Relaxed structures from a DFT study of the reaction Al(CH3)2* → Al(CH3)* + CH3* on Al/Ni-terminated NiAl(110) precovered with 6.4 CH per nm²

They can include metastable forms and reference structures, such as a clean host or a free molecule. Learned potentials proposed many of the starting structures, and made any amorphous part.

A slab (Al32C6H6Ni32), relaxed in rev-vdW-DF2 with the first 32 atoms held:
76
Lattice="9.9787 0 0 -3.3262 9.408 0 0 0 25" pbc="T T F"
Ni 0 0 6
Al 2.495 0 6
Ni 4.989 0 6
Al 7.484 0 6
Al -0.832 2.352 6
Ni 1.663 2.352 6
Al 4.158 2.352 6
Ni 6.652 2.352 6
Ni -1.663 4.704 6
Al 0.832 4.704 6
Ni 3.326 4.704 6
Al 5.821 4.704 6
Al -2.495 7.056 6
Ni 0 7.056 6
Al 2.495 7.056 6
Ni 4.989 7.056 6
Al 0.832 1.176 8.037
Ni 3.326 1.176 8.037
Al 5.821 1.176 8.037
Ni 8.316 1.176 8.037
Ni 0 3.528 8.037
Al 2.495 3.528 8.037
Ni 4.989 3.528 8.037
Al 7.484 3.528 8.037
Al -0.832 5.88 8.037
Ni 1.663 5.88 8.037
Al 4.158 5.88 8.037
Ni 6.653 5.88 8.037
Ni -1.663 8.232 8.037
Al 0.832 8.232 8.037
Ni 3.326 8.232 8.037
Al 5.821 8.232 8.037
Al 2.494 0.001 10.028
Al 4.161 2.35 10.026
Ni 1.675 2.367 10.027
Al 9.133 2.362 10.002
Al -2.492 7.054 10.026
Al 2.491 7.058 10.032
Ni 6.642 9.392 10.027
Ni 5 0.007 10.093
Ni 6.619 2.331 10.114
Ni -1.654 4.742 10.114
Al 0.839 4.709 10.06
Ni 3.332 4.693 10.106
Al 5.828 4.699 10.058
Ni -0.003 7.044 10.093
Ni 5.002 7.055 10.107
Al 4.155 9.399 10.06
Ni 3.209 1.289 12.006
Ni -1.808 8.306 12.005
Al 0.802 1.197 12.117
Ni 8.38 1.399 12.064
Ni -0.191 3.391 12.065
Ni 1.941 5.976 12.129
Ni 3.331 7.94 12.129
Ni 4.725 3.276 12.213
Al 2.342 3.557 12.188
Al 7.353 3.621 12.176
Al 4.355 5.741 12.199
Ni 6.803 6.213 12.214
Al 0.64 8.368 12.213
Al 5.744 8.366 12.19
Al 5.976 0.997 12.264
Al -0.612 5.794 12.262
C 0.887 4.641 13.096
C 5.865 4.673 13.102
C 4.237 9.377 13.099
C 4.497 1.745 13.327
C -1.808 6.939 13.327
C 1.946 7.446 13.326
H 7.53 0.025 14.199
H 0.823 4.654 14.196
H 5.886 4.659 14.203
H 4.296 1.746 14.406
H -1.876 7.13 14.406
H 2.084 7.348 14.412
